Relaxed surfaces of GeTe3 (Pmm2)

Miller indices refer to the conventional cell with roughly a = 4.3 Å, b = 6.3 Å, c = 4.5 Å. A slab's termination, or an adsorbate's site, needn't be the most stable one. Unless it was free, the lattice is the bulk crystal's, which may come from another functional.

A (113) slab (8 Ge and 24 Te atoms), relaxed in r2SCAN+rVV10 with the first 12 atoms held:
32
Lattice="7.4992 0 0 0.3953 11.4236 0 0 0 25.1036" pbc="T T F"
Te 1.382 2.352 10.438
Te 5.329 8.05 10.47
Te 3.947 4.027 10.958
Ge 0.395 9.572 11.339
Te 6.513 5.543 11.841
Te 2.961 11.241 11.873
Te 1.579 7.218 12.361
Ge 5.131 1.339 12.742
Te 4.145 8.734 13.244
Te 0.198 3.008 13.276
Te 6.71 10.409 13.764
Ge 2.763 4.53 14.145
Te 4.979 5.876 7.47
Ge 7.762 11.173 7.542
Te 2.175 1.283 7.756
Ge 5.055 3.132 8.56
Te 1.391 8.953 8.633
Te 7.27 4.651 8.685
Te 4.04 10.436 8.808
Ge 3.256 6.381 9.586
Te 6.088 0.614 9.829
Te 1.514 0.468 14.525
Te 5.367 6.107 14.472
Te 3.959 2.261 15.286
Ge 0.571 7.63 15.283
Te 2.811 9.312 16.063
Te 6.316 3.596 16.418
Ge 5.746 10.905 16.362
Te 1.685 5.434 16.487
Te 7.393 1.098 17.217
Te 4.288 7.124 17.329
Te 6.735 8.679 17.601

A (140) slab (8 Ge and 24 Te atoms), relaxed in r2SCAN+rVV10 with the first 14 atoms held:
32
Lattice="4.5981 0 0 0 17.9613 0 0 0 27.3585" pbc="T T F"
Te 4.417 5.026 11.496
Ge 0.003 14.007 11.496
Te 2.083 3.049 12.224
Te 1.886 12.029 12.224
Te 4.417 1.071 12.952
Ge 0.003 10.052 12.952
Te 1.886 8.074 13.679
Te 2.083 17.055 13.679
Ge 0.003 6.097 14.407
Te 4.417 15.078 14.407
Te 1.886 4.12 15.135
Te 2.083 13.1 15.135
Ge 0.003 2.142 15.862
Te 4.417 11.123 15.862
Te 4.461 17.109 7.415
Te 1.688 15.075 7.734
Te 4.439 13.08 8.798
Te 2.07 10.858 9.191
Te 2.18 1.859 9.537
Ge 0.095 0.127 9.993
Te 4.298 9.071 10.198
Te 2.185 6.837 10.523
Te 1.97 15.949 10.964
Te 1.881 8.927 16.492
Te 1.722 0.209 16.689
Ge 4.503 16.098 17.083
Te 3.888 7.129 17.748
Te 1.709 14.268 18.063
Ge 4.561 12.147 18.498
Te 1.848 10.344 19.342
Te 1.993 6.186 19.674
Ge 0.261 8.251 20.086

A (301) slab (16 Ge and 48 Te atoms), relaxed in r2SCAN+rVV10 with the first 24 atoms held:
64
Lattice="12.4065 0 0 0 14.4235 0 0 0 25.0709" pbc="T T F"
Te 0 3.21 11.102
Te 6.203 3.21 11.102
Te 3.102 3.021 11.16
Te 9.305 3.021 11.16
Ge 0 10.024 11.224
Ge 6.203 10.024 11.224
Te 3.102 10.199 11.17
Te 9.305 10.199 11.17
Te 0 13.236 12.446
Te 6.203 13.236 12.446
Te 3.102 5.802 12.514
Te 9.305 5.802 12.514
Te 3.102 13.047 12.504
Te 9.305 13.047 12.504
Ge 0 5.626 12.567
Ge 6.203 5.626 12.567
Te 3.102 8.649 13.847
Te 9.305 8.649 13.847
Te 0 8.838 13.789
Te 6.203 8.838 13.789
Ge 0 1.229 13.911
Ge 6.203 1.229 13.911
Te 3.102 1.404 13.857
Te 9.305 1.404 13.857
Te 8.906 9.054 7.311
Te 7.771 1.87 7.444
Ge 6.237 9.072 7.552
Te 9.157 11.875 8.169
Te 8.916 4.605 8.297
Ge 6.311 3.986 8.442
Te 2.94 11.721 8.398
Te 2.759 4.875 8.573
Te 6.128 11.705 8.619
Te 12.218 11.557 8.698
Ge 0.092 4.853 8.86
Te 2.57 14.382 9.174
Te 3.012 7.652 9.439
Te 8.753 0.176 9.623
Te 9.264 7.192 9.812
Ge 12.323 14.106 9.76
Te 12.396 7.487 9.899
Te 6.102 7.573 9.865
Ge 6.078 14.343 9.964
Te 6.137 4.324 15.042
Te 12.182 4.339 15.218
Te 2.943 4.422 15.162
Te 2.952 11.61 15.23
Ge 0.065 11.349 15.262
Ge 6.333 11.418 15.421
Te 9.029 4.482 15.791
Te 9.109 11.364 15.968
Ge 6.132 7.473 16.281
Ge 12.385 7.682 16.447
Te 6.11 14.412 16.382
Te 12.371 14.391 16.36
Te 9.137 14.079 16.564
Te 8.844 7.176 16.655
Te 3.039 14.267 16.795
Te 2.688 7.254 16.873
Ge 12.372 2.591 17.429
Te 2.623 2.64 17.715
Te 6.03 9.91 17.683
Te 12.343 10.155 17.686
Te 3.017 9.953 17.825

A (311) slab (8 Ge and 24 Te atoms), relaxed in r2SCAN+rVV10 with the first 12 atoms held:
32
Lattice="7.7216 0 0 0.4927 11.856 0 0 0 24.1736" pbc="T T F"
Te 6.727 4.364 10.469
Te 3.092 10.265 10.479
Te 1.615 2.786 11.069
Ge 5.475 8.401 11.188
Te 3.989 0.911 11.782
Te 0.354 6.813 11.792
Te 7.091 11.189 12.382
Ge 2.737 4.949 12.501
Te 5.337 3.36 13.105
Te 1.744 9.314 13.095
Te 4.353 7.736 13.695
Ge 7.72 1.496 13.814
Te 1.57 1.012 7.383
Ge 5.884 7.33 7.536
Te 4.649 11.261 7.764
Te 0.33 5.753 7.853
Ge 2.823 3.171 8.518
Te 5.313 1.839 8.614
Te 2.009 7.945 8.691
Te 7.009 9.641 8.719
Te 4.362 6.323 9.649
Ge 0.372 0.096 9.656
Te 6.784 6.005 14.309
Te 2.518 0.106 14.53
Te 1.652 4.294 14.916
Ge 5.954 10.58 14.92
Ge 3.067 6.48 15.93
Te 7.967 8.922 15.919
Te 4.037 2.409 15.999
Te 6.536 0.958 16.273
Te 5.173 5.032 16.783
Te 2.102 10.71 16.956

A (031) slab (7 Ge and 21 Te atoms), relaxed in r2SCAN+rVV10 with the first 10 atoms held:
28
Lattice="4.214 0 0 0 15.1248 0 0 0 27.3654" pbc="T T F"
Te 2.107 11.559 11.83
Ge 0 4.196 11.92
Te 2.107 5.913 12.692
Te 0 13.688 12.788
Te 2.107 0.628 13.716
Ge 0 8.389 13.806
Te 2.107 10.107 14.578
Te 0 2.757 14.673
Te 2.107 4.822 15.602
Ge 0 12.583 15.691
Te 0 1.464 7.292
Te 2.107 3.455 7.716
Ge 0 10.56 8.364
Te 2.107 12.299 8.977
Te 0 5.204 9.187
Te 2.107 7.414 9.531
Ge 0 0.279 9.87
Te 0 9.218 10.766
Te 2.107 1.816 10.883
Te 0 6.948 16.434
Te 2.107 14.303 16.364
Ge 0 1.707 17.329
Te 2.107 9.426 17.607
Te 2.107 3.283 18.264
Te 0 11.582 18.699
Ge 0 6.036 19.059
Te 2.107 13.222 19.809
Te 2.107 7.682 19.878

A (212) slab (7 Ge and 21 Te atoms), relaxed in r2SCAN+rVV10 with the first 12 atoms held:
28
Lattice="6.237 0 0 2.8472 12.7895 0 0 0 24.1973" pbc="T T F"
Te 5.807 9.816 10.144
Te 2.714 9.81 10.167
Te 2.814 0.068 10.767
Ge 0.002 0 11.04
Te 2.959 3.044 11.65
Te 6.104 3.038 11.673
Te 2.814 6.085 12.274
Ge 6.239 6.017 12.547
Te 2.959 9.062 13.157
Te 6.104 9.056 13.18
Te 2.814 12.103 13.781
Ge 6.239 12.034 14.054
Te 2.635 10.466 7.242
Te 5.767 10.726 7.265
Te 5.901 0.574 8.003
Ge 3.067 0.582 8.059
Te 6.055 3.527 8.807
Te 2.988 3.942 8.762
Ge 3.13 6.654 9.459
Te 5.786 6.845 9.515
Te 3.107 2.586 14.586
Te 6.2 2.35 14.747
Ge 3.195 5.387 15.038
Te 5.89 5.533 15.346
Te 6.115 8.446 16.281
Te 3.061 8.719 16.336
Ge 3.223 11.429 16.526
Te 5.98 11.493 16.661

A (112) slab (7 Ge and 21 Te atoms), relaxed in r2SCAN+rVV10 with the first 10 atoms held:
28
Lattice="7.4992 0 0 2.7632 8.3513 0 0 0 26.7639" pbc="T T F"
Ge 2.763 8.35 11.151
Te 3.947 5.858 11.763
Te 2.566 1.554 11.957
Te 6.513 7.204 12.888
Ge 5.131 2.908 13.07
Te 6.315 0.417 13.682
Te 7.697 4.464 13.876
Te 1.382 1.763 14.807
Ge 2.763 5.818 14.989
Te 3.947 3.327 15.601
Te 8.247 6.071 7.168
Ge 7.431 2.413 7.569
Te 2.227 3.851 7.829
Te 3.791 8.296 8.06
Te 3.667 0.768 8.348
Ge 5.163 5.313 9.294
Te 7.55 6.832 9.894
Te 6.241 2.9 10.07
Te 8.895 4.337 11.073
Te 5.302 7.24 15.774
Te 6.593 4.789 16.629
Ge 5.319 0.493 16.825
Te 7.605 1.918 17.488
Te 9.183 6.322 17.534
Ge 3.047 3.285 18.344
Te 4.218 7.407 18.766
Te 4.226 1.064 19.247
Te 4.952 4.823 19.512

A (131) slab (7 Ge and 21 Te atoms), relaxed in r2SCAN+rVV10 with the first 12 atoms held:
28
Lattice="6.237 0 0 2.3046 11.1957 0 0 0 27.2571" pbc="T T F"
Te 2.959 1.84 11.507
Te 6.104 1.82 11.52
Te 5.661 6.256 12.294
Ge 2.849 6.022 12.45
Te 2.417 10.449 13.229
Te 5.561 10.43 13.242
Te 2.814 3.67 14.015
Ge 6.239 3.436 14.171
Te 2.714 7.843 14.963
Te 5.807 7.863 14.95
Te 6.203 1.083 15.737
Ge 3.392 0.849 15.892
Te 5.692 2.661 7.472
Ge 2.948 2.659 7.581
Te 2.669 0.289 8.941
Ge 6.126 0.317 9.144
Te 2.828 4.497 9.686
Te 5.9 4.536 9.679
Te 2.223 8.751 10.744
Ge 5.755 8.707 10.935
Te 6.178 5.104 16.58
Te 2.617 5.699 17.114
Te 5.545 9.667 17.365
Ge 2.691 9.978 17.39
Te 3.26 2.626 18.257
Te 6.385 2.849 18.704
Te 0.268 0.203 19.772
Te 3.337 0.451 20.008

A (140) slab (16 Ge and 48 Te atoms), relaxed in r2SCAN+rVV10 with the first 20 atoms held:
64
Lattice="9.1962 0 0 0 17.9613 0 0 0 25.9031" pbc="T T F"
Te 4.417 5.026 11.496
Te 9.015 5.026 11.496
Ge 0.003 14.007 11.496
Ge 4.601 14.007 11.496
Te 2.083 3.049 12.224
Te 6.681 3.049 12.224
Te 1.886 12.029 12.224
Te 6.484 12.029 12.224
Te 4.417 1.071 12.952
Te 9.015 1.071 12.952
Ge 0.003 10.052 12.952
Ge 4.601 10.052 12.952
Te 1.886 8.074 13.679
Te 6.484 8.074 13.679
Te 2.083 17.055 13.679
Te 6.681 17.055 13.679
Ge 0.003 6.097 14.407
Ge 4.601 6.097 14.407
Te 4.417 15.078 14.407
Te 9.015 15.078 14.407
Te 0.074 16.926 7.362
Ge 8.84 7.65 7.506
Te 7.362 14.838 7.523
Te 2.325 15.236 7.725
Te 1.634 5.922 7.944
Te 6.685 5.823 8.053
Te 0.018 13.055 8.702
Ge 4.698 3.933 8.837
Ge 8.908 4.187 8.792
Te 2.687 11.121 8.841
Te 4.531 13.251 8.769
Te 6.98 11.052 8.97
Te 6.32 1.834 9.236
Te 2.022 1.757 9.337
Te 8.979 9.074 9.85
Ge 0.119 17.867 10.003
Te 4.482 9.205 10.126
Ge 4.345 0.185 10.207
Te 1.96 7.075 10.917
Te 6.533 7.066 10.936
Te 1.982 15.928 10.891
Te 6.518 15.931 10.953
Te 1.92 4.172 14.95
Te 6.58 4.175 15.012
Te 1.935 13.038 14.967
Te 6.558 13.029 14.986
Ge 8.943 1.957 15.697
Te 9.08 10.898 15.777
Ge 4.717 2.237 15.9
Te 4.381 11.029 16.053
Te 6.62 0.386 16.566
Te 1.722 0.308 16.667
Te 2.382 9.052 16.933
Te 9.129 6.853 17.134
Te 7.285 8.982 17.062
Ge 4.31 15.917 17.111
Ge 0.1 16.171 17.066
Te 4.616 7.049 17.201
Te 2.087 14.281 17.851
Te 6.232 14.182 17.959
Te 6.923 4.868 18.178
Te 2.764 5.266 18.38
Ge 4.242 12.453 18.397
Te 4.672 3.178 18.541
